Relaxed surfaces of ZnCr5S6 (P-31m)

Miller indices refer to the conventional cell with roughly a = 6.2 Å, c = 5.8 Å. A slab's termination, or an adsorbate's site, needn't be the most stable one. Unless it was free, the lattice is the bulk crystal's, which may come from another functional.

A (11-22) slab (25 Cr, 30 S and 5 Zn atoms, net moment 20.6 μB), relaxed in r2SCAN:
60
Lattice="8.5343 0 0 0 10.6545 0 0 0 23.5896" pbc="T T F"
Zn 5.115 9.417 6.568
S 7.031 0.042 7.214
S 6.962 3.587 7.326
S 6.967 7.149 7.331
Cr 0.086 1.792 7.61
Cr 0.056 5.381 7.571
Cr 4.453 3.541 7.746
Cr 4.471 7.202 7.653
Cr 0.082 8.97 7.667
S 1.849 0.053 7.794
S 1.965 3.554 7.836
S 1.947 7.175 7.777
S 4.816 1.793 9.419
S 4.76 5.394 9.358
Zn 2.184 5.406 9.468
S 4.804 8.948 9.453
Cr 6.487 0.042 9.609
Cr 2.229 1.735 9.569
Cr 2.249 8.978 9.557
Cr 6.505 3.551 9.719
Cr 6.496 7.197 9.717
S 8.245 1.835 10.081
S 8.231 5.377 10.132
S 8.262 8.9 10.107
S 2.527 0.041 11.341
S 2.495 3.564 11.412
S 2.493 7.184 11.395
Zn 0 0.053 11.795
Cr 4.267 1.852 11.795
Cr 0 3.582 11.795
Cr 4.267 5.378 11.795
Cr 0 7.128 11.795
Cr 4.267 8.899 11.795
S 6.007 0.041 12.249
S 6.039 3.564 12.177
S 6.041 7.184 12.195
S 0.289 1.835 13.509
S 0.303 5.377 13.457
S 0.272 8.9 13.483
Cr 2.029 3.551 13.87
Cr 2.039 7.197 13.873
Cr 2.047 0.042 13.981
Cr 6.306 1.735 14.02
Cr 6.285 8.978 14.033
Zn 6.351 5.406 14.121
S 3.73 8.948 14.137
S 3.718 1.793 14.171
S 3.774 5.394 14.232
S 6.685 0.053 15.795
Cr 4.082 3.541 15.844
S 6.569 3.554 15.753
S 6.587 7.175 15.812
Cr 4.064 7.202 15.937
Cr 8.452 8.97 15.922
Cr 8.449 1.792 15.98
Cr 8.478 5.381 16.018
S 1.573 3.587 16.264
S 1.567 7.149 16.259
S 1.504 0.042 16.376
Zn 3.419 9.417 17.022

A (21-31) slab (30 Cr, 36 S and 6 Zn atoms, net moment 23.4 μB), relaxed in r2SCAN with the first 29 atoms held:
72
Lattice="8.5343 0 0 2.5503 11.9168 0 0 0 26.9875" pbc="T T F"
Cr 6.484 0.319 11.27
S 0.454 0.625 11.394
Cr 6.651 4.927 11.588
S 4.278 9.212 11.742
Cr 6.817 9.535 11.905
S 9.356 9.86 12.066
Cr 4.434 2.226 12.223
S 2.094 6.526 12.417
Cr 4.6 6.834 12.541
S 7.107 7.119 12.713
Zn 4.767 11.442 12.858
S 8.413 3.85 13.006
Cr 2.384 4.134 13.176
S 4.888 4.44 13.3
Cr 2.55 8.741 13.494
S 6.162 1.109 13.648
Cr 8.701 1.433 13.811
S 2.706 1.758 13.972
Cr 8.868 6.041 14.129
S 6.527 10.34 14.323
Cr 9.034 10.649 14.447
S 3.007 10.933 14.62
Zn 6.651 3.34 14.764
S 4.313 7.665 14.912
Cr 6.817 7.948 15.082
S 9.322 8.254 15.206
Cr 4.434 0.639 15.4
S 2.062 4.923 15.554
Cr 4.6 5.247 15.718
S 4.055 1.557 7.958
Zn 0.232 0.034 8.067
S 8.844 2.25 8.275
Zn 3.218 3.799 8.322
S 4.452 10.539 8.447
Cr 6.396 1.74 8.474
Cr 6.83 11.142 8.799
S 2.288 7.772 8.939
S 9.269 11.251 8.859
Cr 4.619 8.243 9.424
S 6.939 8.845 9.575
Cr 2.297 1.148 9.709
Zn 8.729 7.498 9.741
S 8.447 5.24 9.802
Cr 2.43 5.583 10.054
S 4.82 6.012 10.266
Cr 2.505 10.05 10.282
S 6.219 2.712 10.589
Cr 8.678 2.969 10.696
S 2.579 3.321 10.916
S 3.958 0.058 11.181
S 7.133 5.5 15.837
Cr 4.749 9.911 16.087
S 8.54 2.24 16.176
Cr 2.406 2.548 16.348
S 4.815 2.872 16.472
Zn 2.426 7.431 16.73
S 8.808 11.521 16.875
Cr 2.768 11.852 16.909
S 2.64 0.178 17.119
Cr 8.931 4.504 17.393
S 6.482 8.588 17.441
Cr 6.675 1.896 17.627
Cr 8.874 9.163 17.705
S 2.768 9.693 17.999
Cr 6.653 6.171 18.147
Cr 4.321 8.018 18.446
S 9.077 6.818 18.497
S 2.317 3.492 18.621
Cr 4.704 4.029 18.557
Cr 2.676 5.884 18.812
S 7.085 3.861 18.924
S 4.836 6.109 19.744

A (11-21) slab (40 Cr, 48 S and 8 Zn atoms, net moment 29.4 μB), relaxed in r2SCAN with the first 42 atoms held:
96
Lattice="10.6545 0 0 0 13.3348 0 0 0 25.1956" pbc="T T F"
S 1.803 4.433 11.003
S 5.325 4.413 11.042
S 8.853 4.435 11
S 3.526 11.102 11
S 7.131 11.101 11.003
S 10.653 11.08 11.042
Cr 0 2.624 11.233
Cr 3.552 2.624 11.233
Cr 7.103 2.624 11.233
Cr 1.776 9.292 11.233
Cr 5.327 9.292 11.233
Cr 8.879 9.292 11.233
S 5.325 0.836 11.424
S 10.653 7.503 11.424
S 1.803 0.815 11.464
S 8.853 0.814 11.467
S 3.526 7.481 11.467
S 7.131 7.483 11.464
Zn 0 5.249 12.598
Cr 3.552 5.249 12.598
Cr 7.103 5.249 12.598
Cr 1.776 11.916 12.598
Zn 5.327 11.916 12.598
Cr 8.879 11.916 12.598
S 3.526 3.016 13.729
S 7.131 3.015 13.732
S 1.803 9.682 13.732
S 8.853 9.683 13.729
S 10.653 2.994 13.771
S 5.325 9.661 13.771
Cr 1.776 1.205 13.962
Cr 5.327 1.205 13.962
Cr 8.879 1.205 13.962
Cr 0 7.873 13.962
Cr 3.552 7.873 13.962
Cr 7.103 7.873 13.962
S 1.803 6.064 14.193
S 5.325 6.084 14.153
S 8.853 6.062 14.195
S 3.526 12.73 14.195
S 7.131 12.731 14.193
S 10.653 12.752 14.153
Zn 0.036 7.721 7.167
S 1.701 11.846 7.595
S 8.82 11.882 7.714
Cr 10.568 10.133 7.949
S 7.088 5.541 7.953
S 3.504 5.591 8.017
Cr 1.542 0.812 8.138
Cr 9.067 0.856 8.183
S 10.647 5.678 8.224
S 5.272 12.31 8.247
Cr 5.28 3.88 8.483
Cr 8.809 3.981 8.515
Cr 3.515 10.544 8.507
Cr 1.853 3.961 8.572
Cr 7.01 10.554 8.599
S 7.1 2.209 8.738
Zn 5.338 6.738 8.743
S 3.525 2.178 8.759
S 10.65 2.489 8.794
S 1.776 8.838 8.79
S 8.771 8.833 8.829
S 5.266 8.977 8.854
Zn 10.636 12.437 9.232
Cr 1.86 6.583 9.795
Cr 8.732 6.565 9.777
Cr 6.962 13.258 9.819
Cr 3.645 13.246 9.86
Cr 8.972 3.918 15.336
Cr 1.635 3.906 15.376
Cr 3.405 10.599 15.418
Cr 7.187 10.581 15.4
Zn 5.309 4.727 15.964
S 10.593 8.188 16.341
S 5.323 1.341 16.401
S 8.852 1.652 16.437
S 3.444 8.332 16.367
S 7.103 8.327 16.405
S 1.772 1.621 16.458
Zn 0.011 10.426 16.453
Cr 1.683 6.61 16.596
Cr 7.18 13.204 16.624
Cr 8.842 6.621 16.689
Cr 3.482 13.183 16.681
Cr 10.607 13.285 16.713
S 10.599 4.855 16.948
Cr 3.74 2.974 17.013
S 5.32 11.487 16.972
Cr 6.87 3.018 17.058
Cr 5.24 7.032 17.247
S 1.761 11.623 17.243
S 8.832 11.574 17.179
S 3.493 5.282 17.481
S 7.028 5.318 17.6
Zn 5.364 9.444 18.029
